Relaxed point defects in YScS3 (Pnma)

Each is one defect in a periodic cell, named by the atoms that it adds and removes. Nearby atoms may have rearranged, and its site needn't be the most stable one. Unless it was free, the lattice is the bulk crystal's, which may come from another functional.

S in place of one Sc atom (S37Sc11Y12, charge -2, atomic moments summing to 0.7 μB), loosely relaxed in r2SCAN+rVV10:
60
Lattice="6.9995 0 -6.3522 0 -9.4717 0 -6.9995 0 -12.7045" pbc="T T T"
S -2.219 -3.904 -16.97
S -0.28 -7.079 -16.841
S 0.884 -0.798 -16.514
Sc -0.045 -4.812 -15.938
Y -2.611 -7.431 -15.677
S 2.26 -5.394 -14.777
S 2.26 -8.726 -14.65
S 0.377 -2.637 -14.744
S -1.358 -5.604 -13.897
S -1.23 -9.042 -13.781
S -3.18 -2.401 -13.615
Y 0.638 -7.24 -13.028
Y -6.319 -7.093 -12.941
Sc -3.506 -4.769 -12.779
Sc -3.384 -9.445 -12.705
Sc 3.497 -9.427 -12.675
Sc 3.471 -4.77 -12.657
Y -0.744 -2.252 -12.415
S -5.861 -0.341 -12.167
S -3.841 -7.103 -11.774
S 3.085 -7.088 -11.72
S -5.693 -3.969 -11.598
S 1.273 -4.023 -11.566
S 1.289 -0.637 -11.529
S -2.171 -4.093 -10.71
S -2.332 -0.681 -10.514
S -0.348 -7.104 -10.447
Y 2.764 -2.382 -9.78
Y -4.202 -2.626 -9.584
Sc -0.04 -9.453 -9.492
Sc -0.024 -4.73 -9.533
Y -2.809 -7.158 -9.26
Y 4.184 -6.946 -9.257
S 0.301 -2.351 -8.579
S 2.168 -8.71 -8.443
S 2.178 -5.31 -8.355
S 5.589 -8.658 -7.57
S -1.287 -8.782 -7.413
S -1.301 -5.396 -7.445
S 5.705 -5.318 -7.418
S 3.816 -2.307 -7.28
S -3.163 -2.374 -7.135
Y 0.708 -7.086 -6.594
Sc 3.46 -9.399 -6.365
Sc 3.505 -4.659 -6.284
Y -0.717 -2.368 -6.034
Y 6.235 -2.28 -6.026
S 3.141 -7.031 -5.418
S 1.209 -0.569 -5.29
S 1.309 -3.971 -5.173
S -2.22 -0.704 -4.263
S 4.708 -0.525 -4.345
S -2.224 -4.115 -4.229
S -0.36 -7.049 -4.098
Y 2.795 -2.158 -3.417
Sc -0.052 -9.42 -3.186
Sc 0.061 -4.705 -3.1
S 0.299 -2.326 -2.247
S 2.224 -8.899 -2.119
S 2.227 -5.537 -2.092

Y in place of one S atom (S35Sc12Y13, charge +1), loosely relaxed in r2SCAN+rVV10:
60
Lattice="6.9995 0 -6.3522 0 -9.4717 0 -6.9995 0 -12.7045" pbc="T T T"
S -2.161 -4.181 -16.962
S -0.216 -7.386 -16.732
Sc 0.007 -4.948 -15.864
Sc -0.289 -0.436 -15.718
Y -2.806 -7.211 -15.628
S 0.423 -2.645 -14.825
S 2.214 -5.787 -14.742
S -1.29 -5.644 -13.837
S -1.334 -8.996 -13.681
S -3.129 -2.433 -13.673
Y -6.263 -7.01 -13.004
Y 0.691 -7.344 -12.872
Sc -3.431 -4.781 -12.784
Sc 3.471 -4.736 -12.653
Sc -3.6 -0.144 -12.727
Y -0.702 -2.212 -12.395
S -3.737 -7.113 -11.801
S 3.181 -7.074 -11.761
S -5.694 -4.249 -11.592
S 1.353 -3.865 -11.578
S 1.237 -0.495 -11.602
S -5.685 -0.824 -11.372
S -2.073 -4.004 -10.728
S -2.408 -0.614 -10.512
S 0.003 -6.962 -10.353
Y -4.2 -2.591 -9.788
Y 2.809 -2.225 -9.759
Y -4.707 -8.331 -9.649
Sc -0.076 -9.34 -9.502
Y -2.349 -6.374 -9.474
Sc 0.177 -4.529 -9.48
Y 4.212 -7.093 -9.261
S 0.349 -2.19 -8.58
S 2.193 -8.786 -8.409
S 2.272 -5.365 -8.379
S -1.521 -8.46 -7.645
S 5.721 -8.793 -7.431
S 5.733 -5.374 -7.434
S -1.177 -5.082 -7.362
S -3.195 -2.321 -7.301
S 3.845 -2.398 -7.243
Y 0.679 -7.003 -6.622
Sc -3.512 -9.409 -6.373
Sc 3.457 -0.034 -6.373
Sc 3.521 -4.787 -6.312
Y -0.729 -2.483 -6.09
Y 6.287 -2.5 -6.102
S 3.146 -7.156 -5.415
S 1.295 -4.148 -5.249
S 1.259 -0.743 -5.23
S -2.201 -0.636 -4.365
S 4.679 -0.779 -4.295
S -2.257 -4.062 -4.225
S -0.334 -7.113 -4.09
Y 2.741 -2.523 -3.452
Sc -0.026 -4.751 -3.187
Sc -0.022 -0.019 -3.18
S 0.326 -2.389 -2.242
S 2.241 -5.389 -2.132
S 2.148 -8.788 -2.006

Y in place of one S atom (S35Sc12Y13, charge +3, atomic moments summing to 1.3 μB), relaxed in r2SCAN+rVV10:
60
Lattice="6.9995 0 -6.3522 0 -9.4717 0 -6.9995 0 -12.7045" pbc="T T T"
S -2.152 -4.084 -17.058
S -0.233 -7.096 -16.964
S -2.146 -0.649 -17.047
Sc -0.029 -4.679 -15.856
Sc -0.013 -0.03 -15.869
Y -2.739 -7.104 -15.713
S 0.388 -2.356 -14.987
S 2.266 -8.795 -14.801
S 2.22 -5.412 -14.743
S -3.023 -2.365 -13.854
S -1.278 -8.73 -13.845
S -1.285 -5.458 -13.835
Sc -3.485 -4.577 -12.955
Sc -3.471 -0.153 -12.949
Y 0.653 -7.096 -12.764
Sc 3.447 -4.602 -12.608
Sc 3.449 -0.137 -12.627
Y -0.696 -2.377 -12.434
S 3.283 -7.109 -11.925
S -5.61 -4.203 -11.603
S 1.212 -4.154 -11.598
S 1.218 -0.581 -11.612
S -5.608 -0.525 -11.625
S -2.302 -4.16 -10.754
S -2.261 -0.63 -10.777
Y -4.554 -7.037 -10.585
S -0.77 -7.11 -10.349
Y -4.155 -2.359 -9.866
Y 2.748 -2.361 -9.691
Sc -0.078 -9.456 -9.518
Sc -0.079 -4.763 -9.514
Y 4.204 -7.118 -9.301
S 0.214 -2.376 -8.739
S 2.177 -8.817 -8.47
S 2.174 -5.412 -8.467
Y -2.527 -7.095 -8.225
S 5.679 -5.366 -7.551
S 5.684 -8.879 -7.549
S -3.179 -2.373 -7.331
S 3.869 -2.369 -7.258
S -1.129 -9.033 -7.229
S -1.133 -5.169 -7.219
Y 0.815 -7.104 -6.514
Sc 3.509 -4.734 -6.414
Sc 3.507 -0.008 -6.407
Y -0.691 -2.375 -6.16
Y 6.338 -2.359 -6.134
S 3.273 -7.108 -5.511
S 1.322 -4.074 -5.282
S 1.32 -0.674 -5.29
S -2.249 -4.015 -4.252
S -2.249 -0.715 -4.261
S -0.289 -7.11 -4.023
Y 2.812 -2.367 -3.605
Sc -0.014 -4.682 -3.242
Sc -0.011 -0.067 -3.248
S 0.436 -2.375 -2.257
S 2.254 -8.804 -2.198
S 2.246 -5.421 -2.187
Y 0.602 -7.119 -0.668

Y in place of one S atom (S35Sc12Y13, charge +5), loosely relaxed in r2SCAN+rVV10:
60
Lattice="6.9995 0 -6.3522 0 -9.4717 0 -6.9995 0 -12.7045" pbc="T T T"
S -2.181 -4.044 -17.075
S -2.112 -0.562 -17.068
S -0.193 -6.977 -16.998
Sc 0.016 -9.42 -15.903
Sc -0.133 -4.504 -15.809
Y -2.76 -7.107 -15.722
S 0.449 -2.245 -14.974
S 2.166 -5.37 -14.66
S -4.773 -5.605 -14.65
S -2.84 -2.333 -14.02
S -1.277 -8.636 -13.878
S -1.304 -5.389 -13.793
Sc -3.497 -4.374 -12.981
Sc -3.411 -0.238 -13.007
Y 0.632 -7.05 -12.695
Sc 3.44 -0.164 -12.681
Sc 3.487 -4.621 -12.511
Y -0.602 -2.44 -12.419
S 3.292 -7.135 -11.943
S 1.222 -0.561 -11.653
S -5.591 -0.356 -11.711
S 1.225 -4.227 -11.553
S -5.605 -4.079 -11.54
S -2.192 -0.733 -10.879
S -2.391 -4.264 -10.729
Y -4.655 -6.642 -10.517
S -0.853 -7.133 -10.33
Y -4.105 -2.303 -9.834
Y 2.744 -2.328 -9.656
Sc -0.087 -0.008 -9.55
Sc -0.077 -4.801 -9.476
Y 4.172 -7.149 -9.317
S 0.182 -2.404 -8.774
S -4.632 -8.712 -8.621
S 2.166 -8.862 -8.5
S 2.144 -5.473 -8.438
Y -2.474 -7.102 -8.159
S 5.616 -9.061 -7.635
S 5.658 -5.468 -7.521
S -1.136 -9.059 -7.251
S -3.179 -2.417 -7.31
S -1.126 -5.182 -7.169
S 3.833 -2.402 -7.217
Y 0.816 -7.146 -6.462
Sc 3.491 -4.762 -6.423
Sc 3.47 -0.019 -6.427
Y -0.678 -2.438 -6.169
Y 6.318 -2.26 -6.155
S 3.289 -7.133 -5.516
S 1.288 -0.672 -5.362
S 1.336 -4.132 -5.204
S -2.26 -0.743 -4.32
S -2.237 -4.026 -4.174
S -0.254 -7.163 -3.923
Y 2.82 -2.279 -3.694
Sc -0.028 -0.162 -3.317
Sc -0.001 -4.714 -3.165
S 2.282 -8.897 -2.248
S 0.519 -2.424 -2.218
Y 0.457 -7.351 -0.764

Y in place of one S atom (S35Sc12Y13, charge -1), loosely relaxed in r2SCAN+rVV10:
60
Lattice="6.9995 0 -6.3522 0 -9.4717 0 -6.9995 0 -12.7045" pbc="T T T"
S -2.162 -4.115 -16.969
S -2.3 -0.703 -16.959
S -0.22 -7.368 -16.736
Sc 0.002 -4.939 -15.859
Sc -0.159 -0.408 -15.671
Y -2.785 -7.324 -15.64
S 0.385 -2.685 -14.795
S 2.198 -5.8 -14.711
S -1.338 -5.677 -13.867
S -1.343 -9.001 -13.685
S -3.16 -2.423 -13.663
Y -6.25 -7.017 -12.986
Y 0.664 -7.316 -12.861
Sc 3.412 -9.464 -12.833
Sc -3.443 -4.769 -12.767
Sc -3.603 -0.116 -12.704
Sc 3.445 -4.751 -12.634
Y -0.748 -2.193 -12.383
S -3.725 -7.101 -11.816
S 3.171 -7.101 -11.763
S -5.713 -4.223 -11.592
S 1.213 -0.494 -11.606
S 1.346 -3.837 -11.539
S -5.697 -0.794 -11.416
S -2.084 -3.985 -10.719
S -2.4 -0.622 -10.522
S -0.015 -6.951 -10.336
Y 2.79 -2.157 -9.764
Y -4.691 -8.331 -9.675
Y -4.242 -2.524 -9.732
Sc -0.111 -9.342 -9.533
Y -2.359 -6.345 -9.464
Sc 0.143 -4.511 -9.459
Y 4.195 -7.092 -9.278
S 0.348 -2.181 -8.536
S 2.2 -8.819 -8.425
S 2.24 -5.399 -8.339
S -1.558 -8.469 -7.666
S 5.71 -8.783 -7.428
S 5.715 -5.409 -7.429
S -1.174 -5.108 -7.322
S -3.181 -2.382 -7.264
S 3.853 -2.388 -7.258
Y 0.665 -7.071 -6.655
Sc 3.514 -4.767 -6.3
Sc 3.474 -0.028 -6.349
Y -0.771 -2.471 -6.05
Y 6.285 -2.425 -6.048
S 3.122 -7.134 -5.407
S 1.305 -4.088 -5.208
S 1.244 -0.703 -5.24
S -2.211 -0.609 -4.387
S -2.271 -4.06 -4.186
S -0.345 -7.098 -4.105
Y 2.746 -2.455 -3.437
Sc -0.019 -4.747 -3.159
Sc -0.057 -0.012 -3.187
S 0.312 -2.377 -2.23
S 2.242 -5.415 -2.126
S 2.124 -8.804 -2.013

Y in place of one S atom (S35Sc12Y13, charge +2, atomic moments summing to 0.6 μB), relaxed in r2SCAN+rVV10:
60
Lattice="6.9995 0 -6.3522 0 -9.4717 0 -6.9995 0 -12.7045" pbc="T T T"
S -2.169 -4.193 -16.957
S -0.222 -7.383 -16.725
Sc -0.001 -4.933 -15.865
Sc -0.342 -0.437 -15.756
Y -2.811 -7.185 -15.65
S 0.42 -2.617 -14.841
S 2.211 -5.773 -14.743
S -1.294 -5.618 -13.826
S -1.318 -8.974 -13.694
S -3.132 -2.431 -13.653
Y -6.29 -7.03 -13.002
Y 0.678 -7.296 -12.831
Sc -3.445 -4.774 -12.79
Sc 3.48 -4.713 -12.652
Sc -3.581 -0.133 -12.742
Y -0.695 -2.233 -12.398
S -3.757 -7.129 -11.806
S 3.183 -7.057 -11.755
S -5.702 -4.249 -11.597
S 1.35 -3.873 -11.578
S 1.246 -0.485 -11.63
S -5.687 -0.823 -11.396
S -2.08 -4.046 -10.718
S -2.415 -0.613 -10.505
S 0.001 -6.962 -10.34
Y -4.198 -2.621 -9.813
Y 2.819 -2.221 -9.758
Y -4.713 -8.346 -9.654
Sc -0.066 -9.357 -9.503
Sc 0.198 -4.533 -9.473
Y -2.329 -6.425 -9.419
Y 4.22 -7.12 -9.242
S 0.347 -2.202 -8.595
S 2.185 -8.793 -8.424
S 2.272 -5.378 -8.386
S -1.485 -8.489 -7.62
S 5.722 -8.809 -7.424
S 5.726 -5.375 -7.442
S -1.171 -5.091 -7.359
S 3.834 -2.408 -7.254
S -3.205 -2.291 -7.311
Y 0.69 -7.019 -6.595
Sc 3.444 -0.043 -6.392
Sc -3.459 -9.399 -6.304
Sc 3.514 -4.787 -6.317
Y 6.274 -2.507 -6.128
Y -0.724 -2.446 -6.091
S 3.16 -7.159 -5.434
S 1.292 -4.137 -5.249
S 1.25 -0.722 -5.239
S 4.651 -0.794 -4.325
S -2.184 -0.634 -4.318
S -2.248 -4.033 -4.249
S -0.337 -7.11 -4.081
Y 2.736 -2.524 -3.452
Sc -0.032 -4.75 -3.191
Sc 0.004 -0.011 -3.164
S 0.331 -2.388 -2.246
S 2.236 -5.396 -2.12
S 2.169 -8.783 -2.012

Y in place of one S atom (S35Sc12Y13, charge +4, atomic moments summing to 0.5 μB), loosely relaxed in r2SCAN+rVV10:
60
Lattice="6.9995 0 -6.3522 0 -9.4717 0 -6.9995 0 -12.7045" pbc="T T T"
S -2.156 -4.066 -17.068
S -2.156 -0.654 -17.054
S -0.298 -7.105 -17.006
Sc -0.081 -4.632 -15.848
Sc -0.069 -0.092 -15.848
Y -2.773 -7.118 -15.706
S 0.418 -2.365 -14.942
S 2.261 -8.763 -14.807
S 2.25 -5.426 -14.794
S -1.287 -8.733 -13.827
S -1.292 -5.485 -13.84
S -3.024 -2.373 -13.817
Sc -3.487 -4.593 -12.925
Sc -3.486 -0.157 -12.919
Y 0.662 -7.1 -12.747
Sc 3.46 -4.602 -12.608
Sc 3.46 -0.13 -12.624
Y -0.685 -2.363 -12.394
S 3.31 -7.104 -11.932
S -5.617 -4.231 -11.583
S 1.224 -4.173 -11.618
S 1.231 -0.56 -11.615
S -5.616 -0.513 -11.587
S -2.268 -4.137 -10.764
S -2.261 -0.624 -10.762
Y -4.781 -7.076 -10.562
S -0.766 -7.106 -10.323
Y -4.134 -2.377 -9.859
Y 2.752 -2.356 -9.683
Sc -0.063 -9.457 -9.522
Sc -0.056 -4.756 -9.524
Y 4.208 -7.114 -9.288
S 0.216 -2.374 -8.756
S 2.177 -8.808 -8.473
S 2.176 -5.415 -8.467
Y -2.483 -7.097 -8.22
S 5.698 -8.891 -7.548
S 5.692 -5.343 -7.55
S -3.175 -2.369 -7.325
S 3.87 -2.365 -7.258
S -1.127 -9.02 -7.23
S -1.127 -5.179 -7.226
Y 0.839 -7.105 -6.48
Sc 3.51 -4.728 -6.426
Sc 3.508 -0.005 -6.423
Y -0.681 -2.371 -6.178
Y 6.331 -2.358 -6.142
S 3.298 -7.103 -5.52
S 1.324 -4.071 -5.292
S 1.322 -0.664 -5.304
S -2.251 -4.01 -4.26
S -2.25 -0.717 -4.267
S -0.246 -7.108 -3.951
Y 2.812 -2.361 -3.594
Sc -0.021 -4.648 -3.259
Sc -0.022 -0.097 -3.264
S 2.271 -8.852 -2.217
S 2.272 -5.379 -2.214
S 0.448 -2.374 -2.243
Y 0.627 -7.111 -0.841

Y in place of one S atom (S35Sc12Y13, charge -2, atomic moments summing to 0.6 μB), loosely relaxed in r2SCAN+rVV10:
60
Lattice="6.9995 0 -6.3522 0 -9.4717 0 -6.9995 0 -12.7045" pbc="T T T"
S -2.172 -4.138 -16.966
S -0.29 -7.362 -16.776
Sc 0.002 -4.959 -15.85
Sc -0.198 -0.415 -15.673
Y -2.805 -7.288 -15.618
S 0.354 -2.684 -14.788
S 2.191 -5.766 -14.737
S -1.337 -5.676 -13.85
S -1.359 -8.992 -13.683
S -3.162 -2.415 -13.632
Y -6.236 -6.982 -12.979
Y 0.689 -7.325 -12.893
Sc -3.432 -4.774 -12.742
Sc 3.437 -4.73 -12.656
Sc -3.607 -0.099 -12.681
Y -0.754 -2.192 -12.351
S -3.719 -7.095 -11.791
S 3.187 -7.086 -11.778
S -5.731 -4.242 -11.605
S 1.238 -0.496 -11.622
S 1.336 -3.848 -11.55
S -5.716 -0.814 -11.414
S -2.108 -4.014 -10.676
S -2.407 -0.596 -10.482
S -0.029 -6.963 -10.372
Y 2.798 -2.16 -9.81
Y -4.787 -8.303 -9.702
Y -4.267 -2.53 -9.736
Sc -0.079 -9.337 -9.532
Sc 0.128 -4.537 -9.469
Y -2.345 -6.439 -9.37
Y 4.203 -7.093 -9.289
S 0.363 -2.192 -8.555
S 2.217 -8.806 -8.423
S 2.251 -5.394 -8.357
S -1.4 -8.506 -7.573
S 5.709 -8.771 -7.433
S 5.704 -5.405 -7.438
S -1.169 -5.105 -7.31
S -3.184 -2.369 -7.279
S 3.856 -2.39 -7.286
Sc -3.574 -9.422 -6.579
Y 0.709 -7.034 -6.634
Sc 3.479 -0.042 -6.355
Sc 3.515 -4.764 -6.312
Y -0.768 -2.454 -6.065
Y 6.274 -2.445 -6.04
S 3.145 -7.139 -5.404
S 1.3 -4.096 -5.227
S 1.268 -0.729 -5.212
S -2.207 -0.593 -4.417
S 4.682 -0.742 -4.264
S -2.268 -4.048 -4.204
S -0.333 -7.095 -4.1
Y 2.747 -2.497 -3.417
Sc -0.022 -4.745 -3.159
Sc -0.061 -0.014 -3.183
S 0.31 -2.375 -2.222
S 2.248 -5.373 -2.127
S 2.117 -8.782 -1.993

Sc in place of one S atom (S35Sc13Y12, charge +1, atomic moments summing to 1.4 μB), loosely relaxed in r2SCAN+rVV10:
60
Lattice="6.9995 0 -6.3522 0 -9.4717 0 -6.9995 0 -12.7045" pbc="T T T"
S -2.19 -4.109 -16.98
S -0.361 -7.261 -16.822
Sc -0.036 -4.868 -15.852
Y -2.846 -7.191 -15.592
Sc -0.296 -0.383 -15.634
S 2.149 -5.734 -14.787
S 0.416 -2.591 -14.779
S -1.325 -5.589 -13.811
S -1.381 -8.91 -13.66
S -3.16 -2.416 -13.572
Y -6.311 -7.009 -13.053
Y 0.698 -7.305 -12.911
Sc -3.466 -4.77 -12.712
Sc 3.461 -4.723 -12.677
Sc -3.584 -0.088 -12.645
Y -0.725 -2.285 -12.319
S 3.209 -7.083 -11.837
S -3.809 -7.124 -11.723
S 1.278 -0.518 -11.69
S -5.724 -4.151 -11.578
S 1.339 -3.926 -11.564
S -5.696 -0.693 -11.298
S -2.165 -4.123 -10.608
S -2.301 -0.614 -10.511
S -0.135 -7.012 -10.4
Sc -5.079 -8.071 -9.769
Y -4.201 -2.485 -9.785
Y 2.832 -2.201 -9.812
Sc 0.013 -9.39 -9.557
Sc 0.131 -4.632 -9.49
Y 4.215 -7.119 -9.301
Y -2.426 -6.795 -9.158
S 0.367 -2.273 -8.646
S 2.249 -8.833 -8.45
S 2.247 -5.429 -8.385
S -1.242 -8.676 -7.489
S 5.699 -5.376 -7.475
S 5.721 -8.811 -7.439
S -1.181 -5.186 -7.349
S 3.853 -2.39 -7.278
S -3.192 -2.348 -7.311
Y 0.745 -7.045 -6.566
Sc -3.486 -9.397 -6.53
Sc 3.474 -0.037 -6.374
Sc 3.511 -4.756 -6.332
Y -0.714 -2.42 -6.138
Y 6.274 -2.413 -6.077
S 3.187 -7.139 -5.417
S 1.3 -4.095 -5.241
S 1.283 -0.718 -5.229
S -2.201 -0.596 -4.422
S -2.247 -4.031 -4.276
S 4.684 -0.737 -4.274
S -0.3 -7.095 -4.052
Y 2.754 -2.473 -3.406
Sc -0.038 -4.714 -3.197
Sc -0.032 -0.026 -3.192
S 0.324 -2.373 -2.22
S 2.228 -5.37 -2.092
S 2.144 -8.815 -1.977

Sc in place of one S atom (S35Sc13Y12, charge +3, atomic moments summing to 1.1 μB), loosely relaxed in r2SCAN+rVV10:
60
Lattice="6.9995 0 -6.3522 0 -9.4717 0 -6.9995 0 -12.7045" pbc="T T T"
S -2.204 -4.131 -16.975
S -0.412 -7.223 -16.871
Sc -0.061 -4.8 -15.861
Y -2.869 -7.096 -15.614
Sc -0.383 -0.419 -15.643
S 2.121 -5.751 -14.785
S 0.461 -2.545 -14.777
S -1.317 -5.495 -13.793
S -1.369 -8.795 -13.714
S -3.138 -2.388 -13.587
Y -6.34 -7.017 -13.137
Y 0.642 -7.186 -12.821
Sc -3.491 -4.723 -12.713
Sc 3.487 -4.699 -12.661
Sc -3.535 -0.081 -12.671
Y -0.716 -2.376 -12.304
S 3.212 -7.094 -11.874
S -3.805 -7.125 -11.726
S 1.263 -0.523 -11.729
S -5.714 -4.109 -11.562
S 1.326 -4.018 -11.575
S -5.678 -0.632 -11.248
S -2.177 -4.185 -10.587
S -2.239 -0.674 -10.571
S -0.165 -7.045 -10.335
Sc -5.179 -7.928 -9.881
Y -4.153 -2.492 -9.815
Y 2.835 -2.264 -9.773
Sc 0.024 -9.445 -9.547
Sc 0.141 -4.658 -9.463
Y 4.228 -7.138 -9.286
Y -2.419 -6.833 -9.069
S 0.361 -2.308 -8.662
S 2.244 -8.851 -8.467
S 2.249 -5.451 -8.394
S -1.257 -8.749 -7.475
S 5.696 -5.355 -7.481
S 5.721 -8.832 -7.446
S -1.178 -5.215 -7.328
S 3.843 -2.403 -7.272
S -3.191 -2.333 -7.313
Y 0.751 -7.096 -6.542
Sc -3.428 -9.441 -6.357
Sc 3.466 -0.047 -6.4
Sc 3.499 -4.771 -6.339
Y -0.684 -2.411 -6.143
Y 6.269 -2.42 -6.116
S 3.203 -7.15 -5.44
S 1.3 -4.097 -5.242
S 1.28 -0.695 -5.244
S -2.191 -0.631 -4.352
S -2.243 -4.033 -4.286
S 4.687 -0.765 -4.312
S -0.292 -7.097 -4.031
Y 2.748 -2.481 -3.428
Sc -0.045 -4.704 -3.208
Sc 0.014 -0.017 -3.178
S 0.338 -2.364 -2.232
S 2.217 -5.34 -2.076
S 2.183 -8.798 -1.989

Sc in place of one S atom (S35Sc13Y12, charge +5), loosely relaxed in r2SCAN+rVV10:
60
Lattice="6.9995 0 -6.3522 0 -9.4717 0 -6.9995 0 -12.7045" pbc="T T T"
S -2.173 -0.499 -17.06
S -2.403 -4.31 -16.795
S -0.236 -7.008 -16.666
Y -2.836 -7.091 -15.85
Sc -0.032 -9.386 -15.81
Sc -0.043 -4.6 -15.793
S 0.329 -2.23 -14.893
S 2.236 -8.87 -14.772
S 2.218 -5.361 -14.74
S -2.799 -2.215 -14.075
S -1.475 -8.401 -13.733
S -4.373 -6.166 -13.669
S -0.956 -5.136 -13.601
Sc -4.351 -3.793 -13.132
Y 0.913 -7.123 -12.996
Sc -3.534 -0.199 -12.993
Y -6.603 -7.48 -12.871
Sc 3.454 -4.662 -12.628
Sc 3.482 -0.149 -12.635
Y -0.685 -2.523 -12.365
Sc -2.345 -6.342 -12.178
S 3.352 -7.14 -11.947
S 1.221 -0.634 -11.632
S -5.691 -0.378 -11.622
S 1.336 -4.1 -11.469
S -5.934 -3.741 -11.404
S -2.586 -4.174 -10.926
S -2.301 -0.654 -10.839
S -0.647 -7.083 -10.465
Y 2.727 -2.33 -9.681
Y -4.227 -2.219 -9.689
Sc -0.121 -0.06 -9.597
Sc 0 -4.766 -9.479
Y 4.164 -7.183 -9.318
S 0.158 -2.401 -8.742
Y -2.748 -7.104 -8.599
S 2.135 -8.885 -8.541
S 2.146 -5.482 -8.42
S 5.637 -9.116 -7.608
S 5.691 -5.595 -7.453
S -1.252 -8.938 -7.402
S -1.228 -5.289 -7.341
S -3.155 -2.409 -7.273
S 3.771 -2.469 -7.132
Y 0.679 -7.16 -6.585
Sc 3.392 -0.045 -6.474
Sc 3.503 -4.847 -6.349
Y -0.704 -2.518 -6.155
Y 6.245 -2.096 -6.146
S 3.145 -7.207 -5.565
S 1.202 -0.719 -5.398
S 1.285 -4.192 -5.149
S -2.201 -0.79 -4.277
S -2.256 -4.079 -4.181
S -0.289 -7.154 -4.026
Y 2.828 -2.249 -3.777
Sc 0.009 -0.042 -3.32
Sc -0.15 -4.792 -3.185
S 2.192 -8.955 -2.281
S 0.797 -2.725 -2.001

Sc in place of one S atom (S35Sc13Y12, charge -1, atomic moments summing to 1.3 μB), relaxed in r2SCAN+rVV10:
60
Lattice="6.9995 0 -6.3522 0 -9.4717 0 -6.9995 0 -12.7045" pbc="T T T"
S -2.166 -4.084 -16.98
S -2.322 -0.699 -16.942
S -0.309 -7.317 -16.781
Sc -0.005 -4.927 -15.85
Y -2.819 -7.293 -15.595
Sc -0.2 -0.366 -15.633
S 2.17 -5.768 -14.78
S 0.375 -2.637 -14.781
S -1.351 -5.646 -13.845
S -1.374 -8.967 -13.644
S -3.172 -2.419 -13.587
Y -6.275 -7.022 -12.994
Y 0.698 -7.314 -12.93
Sc -3.458 -4.788 -12.715
Sc 3.448 -4.749 -12.689
Sc -3.608 -0.089 -12.643
Y -0.744 -2.234 -12.331
S 3.198 -7.096 -11.814
S -3.788 -7.114 -11.724
S 1.267 -0.512 -11.659
S -5.744 -4.182 -11.598
S 1.335 -3.888 -11.57
S -5.719 -0.735 -11.364
S -2.153 -4.083 -10.632
S -2.372 -0.575 -10.468
S -0.07 -6.99 -10.407
Y -4.253 -2.495 -9.772
Y 2.814 -2.189 -9.842
Sc -4.94 -8.219 -9.735
Sc -0.019 -9.352 -9.543
Sc 0.119 -4.601 -9.495
Y 4.204 -7.097 -9.307
Y -2.391 -6.647 -9.282
S 0.369 -2.231 -8.614
S 2.24 -8.796 -8.425
S 2.26 -5.387 -8.372
S -1.273 -8.59 -7.512
S 5.699 -5.418 -7.459
S 5.719 -8.811 -7.428
S -1.177 -5.143 -7.339
S -3.187 -2.366 -7.31
S 3.851 -2.371 -7.285
Sc -3.538 -9.391 -6.65
Y 0.741 -7.014 -6.598
Sc 3.528 -4.738 -6.322
Sc 3.474 -0.025 -6.349
Y -0.745 -2.437 -6.116
Y 6.271 -2.378 -6.042
S 3.177 -7.121 -5.402
S 1.298 -4.099 -5.23
S 1.28 -0.735 -5.215
S -2.207 -0.595 -4.443
S -2.253 -4.05 -4.244
S -0.315 -7.105 -4.076
Y 2.756 -2.471 -3.399
Sc -0.025 -4.739 -3.17
Sc -0.063 -0.035 -3.196
S 0.315 -2.383 -2.214
S 2.238 -5.397 -2.104
S 2.122 -8.822 -1.978

Sc in place of one S atom (S35Sc13Y12, charge -3), loosely relaxed in r2SCAN+rVV10:
60
Lattice="6.9995 0 -6.3522 0 -9.4717 0 -6.9995 0 -12.7045" pbc="T T T"
S -2.168 -4.085 -16.988
S -2.313 -0.699 -16.93
S -0.278 -7.361 -16.794
Sc -0.002 -4.968 -15.866
Y -2.797 -7.34 -15.619
Sc -0.167 -0.401 -15.628
S 2.174 -5.777 -14.806
S 0.354 -2.684 -14.765
S -1.339 -5.717 -13.859
S -1.356 -9.015 -13.644
S -3.176 -2.422 -13.577
Y 0.724 -7.352 -12.97
Y -6.229 -6.959 -13.014
Sc -3.428 -4.822 -12.745
Sc 3.427 -4.736 -12.703
Sc -3.609 -0.076 -12.637
Y -0.759 -2.194 -12.335
S 3.208 -7.105 -11.842
S -3.767 -7.108 -11.702
S 1.278 -0.507 -11.665
S -5.737 -4.212 -11.622
S 1.329 -3.877 -11.574
S -5.701 -0.745 -11.348
S -2.153 -4.05 -10.644
S -0.063 -6.991 -10.434
S -2.42 -0.523 -10.411
Sc -4.912 -8.223 -9.76
Y -4.28 -2.495 -9.767
Y 2.811 -2.183 -9.848
Sc -0.034 -9.352 -9.56
Sc 0.096 -4.598 -9.504
Y 4.209 -7.069 -9.322
Y -2.377 -6.646 -9.271
S 0.368 -2.23 -8.607
S 2.249 -8.808 -8.437
S 2.247 -5.391 -8.38
S -1.284 -8.567 -7.517
S 5.676 -5.441 -7.463
S 5.716 -8.79 -7.444
S -1.172 -5.139 -7.329
S -3.188 -2.376 -7.319
S 3.881 -2.382 -7.307
Sc -3.566 -9.408 -6.732
Y 0.748 -7.02 -6.628
Sc 3.527 -4.748 -6.325
Sc 3.486 -0.043 -6.35
Y -0.759 -2.479 -6.096
Y 6.283 -2.37 -6.009
S 3.156 -7.132 -5.398
S 1.304 -4.095 -5.238
S 1.285 -0.754 -5.21
S -2.208 -0.615 -4.486
S -2.273 -4.076 -4.237
S -0.314 -7.116 -4.104
Y 2.752 -2.499 -3.389
Sc -0.01 -4.759 -3.154
Sc -0.078 -0.042 -3.202
S 0.305 -2.387 -2.208
S 2.271 -5.377 -2.148
S 2.113 -8.81 -1.985
